Relaxed crystal structures

PrOS (Cmce), relaxed in r2SCAN:
{"group": "Cmce", "cell": {"a": 13.091, "b": 5.91, "c": 5.902}, "sites": [["Pr", "8d", 0.1614, 0, 0], ["O", "8e", 0.25, 0.2443, 0.25], ["S", "8f", 0, 0.1254, 0.6259]]}

Pr2O2S (P-3m1), relaxed in r2SCAN:
{"group": "P-3m1", "cell": {"a": 4.014, "c": 6.895}, "sites": [["Pr", "2d", "1/3", "2/3", 0.2803], ["O", "2d", "1/3", "2/3", 0.629], ["S", "1a", 0, 0, 0]]}
